Relaxed structures from a DFT study of gaseous SiEt(NMe2)2; name: bis(dimethylamido)(ethyl)silicon

They can include metastable forms and fragments. An ion may have rearranged or come apart. Learned potentials proposed many of the starting structures.

The neutral form of SiEt(NMe2)2 (6 C, 17 H, 2 N and 1 Si atoms, doublet), relaxed in ωB97X-D3(BJ):
26
pbc="F F F"
Si 0.923 -0.309 0.303
C 0.287 2.494 0.224
C 1.432 1.508 0.494
H -0.569 2.293 0.888
H 0.598 3.539 0.391
H -0.08 2.416 -0.812
H 1.788 1.618 1.533
H 2.308 1.728 -0.14
C -0.269 -1.781 -1.725
N 0.414 -0.56 -1.334
C 0.947 0.171 -2.467
H -1.157 -1.555 -2.345
H -0.603 -2.332 -0.835
H 0.391 -2.447 -2.314
H 1.654 -0.442 -3.058
H 0.133 0.488 -3.146
H 1.479 1.073 -2.137
C -0.256 -1.264 2.639
N -0.426 -0.728 1.303
C -1.81 -0.471 0.952
H -0.645 -0.573 3.412
H -0.785 -2.229 2.758
H 0.811 -1.439 2.845
H -1.872 -0.038 -0.056
H -2.28 0.24 1.66
H -2.412 -1.4 0.966

The cation of SiEt(NMe2)2 (6 C, 17 H, 2 N and 1 Si atoms, charge +1, singlet), relaxed in ωB97X-D3(BJ):
26
pbc="F F F"
Si -0.088 0.291 0.078
C 2.37 1.549 0.738
C 0.852 1.781 0.61
H 2.811 1.197 -0.207
H 2.874 2.486 1.013
H 2.602 0.804 1.515
H 0.642 2.574 -0.131
H 0.419 2.144 1.555
C -0.101 -1.733 -1.826
N 0.214 -0.358 -1.417
C 0.875 0.42 -2.476
H -0.895 -1.743 -2.589
H -0.417 -2.337 -0.967
H 0.802 -2.196 -2.253
H 1.821 -0.064 -2.765
H 0.222 0.479 -3.361
H 1.091 1.443 -2.141
C -2.314 -1.268 0.644
N -1.208 -0.405 1.081
C -1.188 -0.19 2.537
H -2.165 -2.303 0.991
H -3.255 -0.887 1.07
H -2.41 -1.262 -0.449
H -0.336 0.436 2.834
H -1.096 -1.158 3.053
H -2.119 0.3 2.861

The anion of SiEt(NMe2)2 (6 C, 17 H, 2 N and 1 Si atoms, charge -1, singlet), relaxed in ωB97X-D3(BJ):
26
pbc="F F F"
Si 0.609 -0.778 0.03
C 2.566 1.103 -0.983
C 1.33 0.312 -1.425
H 2.306 1.811 -0.177
H 3.036 1.68 -1.802
H 3.335 0.426 -0.568
H 1.605 -0.354 -2.264
H 0.556 1.002 -1.816
C -0.551 1.676 0.946
N 0.241 0.512 1.235
C 0.513 0.357 2.635
H -1.525 1.673 1.489
H -0.783 1.72 -0.128
H -0.035 2.622 1.232
H 1.096 1.211 3.052
H 1.097 -0.564 2.798
H -0.417 0.283 3.25
C -2.062 -1.479 0.275
N -1.099 -0.968 -0.674
C -1.184 -1.697 -1.917
H -1.981 -0.925 1.225
H -1.92 -2.562 0.511
H -3.099 -1.36 -0.103
H -2.206 -1.637 -2.349
H -0.487 -1.279 -2.66
H -0.942 -2.785 -1.812
